Relaxed crystal structures

SrRh2O4 (P21/m), relaxed in r2SCAN:
{"group": "P2_1/m", "cell": {"a": 5.36, "b": 6.183, "c": 5.881, "beta": 106.21}, "sites": [["Sr", "2e", 0.7007, 0.25, 0.5121], ["Rh", "2a", 0, 0, 0], ["Rh", "2e", 0.4959, 0.25, 0.9908], ["O", "4f", 0.3926, 0.0053, 0.1876], ["O", "2e", 0.8829, 0.25, 0.1737], ["O", "2e", 0.1098, 0.25, 0.8166]]}

SrPtRh2O6 (C2/m), relaxed in r2SCAN:
{"group": "C2/m", "cell": {"a": 5.361, "b": 9.242, "c": 5.889, "beta": 106.43}, "sites": [["Sr", "2c", 0, 0, 0.5], ["Pt", "2b", 0, 0.5, 0], ["Rh", "4g", 0, 0.1675, 0], ["O", "4i", 0.2237, 0, 0.1766], ["O", "8j", 0.2227, 0.3351, 0.1793]]}

SrPtIr2O6 (C2/m), relaxed in r2SCAN:
{"group": "C2/m", "cell": {"a": 5.496, "b": 9.442, "c": 5.751, "beta": 107}, "sites": [["Sr", "2c", 0, 0, 0.5], ["Pt", "2b", 0, 0.5, 0], ["Ir", "4g", 0, 0.1671, 0], ["O", "4i", 0.2226, 0, 0.1726], ["O", "8j", 0.2202, 0.3347, 0.1743]]}

SrCo2PtO6 (C2/m), relaxed in r2SCAN:
{"group": "C2/m", "cell": {"a": 5.063, "b": 8.726, "c": 5.994, "beta": 106.23}, "sites": [["Sr", "2c", 0, 0, 0.5], ["Pt", "2b", 0, 0.5, 0], ["Co", "4g", 0, 0.1676, 0], ["O", "4i", 0.2106, 0, 0.1706], ["O", "8j", 0.2323, 0.327, 0.1733]]}

SrPtRh2O6 (Cmcm), relaxed in r2SCAN:
{"group": "Cmcm", "cell": {"a": 9.234, "b": 5.356, "c": 11.337}, "sites": [["Sr", "4c", 0, 0.3448, 0.25], ["Pt", "4a", 0, 0, 0], ["Rh", "8e", 0.3325, 0, 0], ["O", "8f", 0, 0.6685, 0.0881], ["O", "16h", 0.3353, 0.6671, 0.0896]]}

SrPtRh2O6 (Cmmm), relaxed in r2SCAN:
{"group": "Cmmm", "cell": {"a": 7.248, "b": 10.355, "c": 3.191}, "sites": [["Sr", "2b", 0.5, 0, 0], ["Pt", "2a", 0, 0, 0], ["Rh", "4f", 0.25, 0.25, 0.5], ["O", "8p", 0.1976, 0.1326, 0], ["O", "4j", 0, 0.3217, 0.5]]}

SrPtIr2O6 (Cmmm), relaxed in r2SCAN:
{"group": "Cmmm", "cell": {"a": 7.252, "b": 10.326, "c": 3.254}, "sites": [["Sr", "2b", 0.5, 0, 0], ["Pt", "2a", 0, 0, 0], ["Ir", "4f", 0.25, 0.25, 0.5], ["O", "8p", 0.1977, 0.1353, 0], ["O", "4j", 0, 0.3225, 0.5]]}

SrPtRh2O6 (C2/c), relaxed in r2SCAN:
{"group": "C2/c", "cell": {"a": 5.342, "b": 9.274, "c": 11.882, "beta": 108.04}, "sites": [["Sr", "4e", 0, 0.3277, 0.25], ["Pt", "4b", 0, 0.5, 0], ["Rh", "8f", 0.0012, 0.1663, 0], ["O", "8f", 0.2309, -0.0008, 0.0897], ["O", "8f", 0.2257, 0.3344, 0.0897], ["O", "8f", 0.2263, 0.6659, 0.0883]]}

SrCo2PtO6 (Cmmm), relaxed in r2SCAN:
{"group": "Cmmm", "cell": {"a": 6.979, "b": 10.262, "c": 2.958}, "sites": [["Sr", "2b", 0.5, 0, 0], ["Pt", "2a", 0, 0, 0], ["Co", "4f", 0.25, 0.25, 0.5], ["O", "8p", 0.2027, 0.1346, 0], ["O", "4j", 0, 0.3099, 0.5]]}
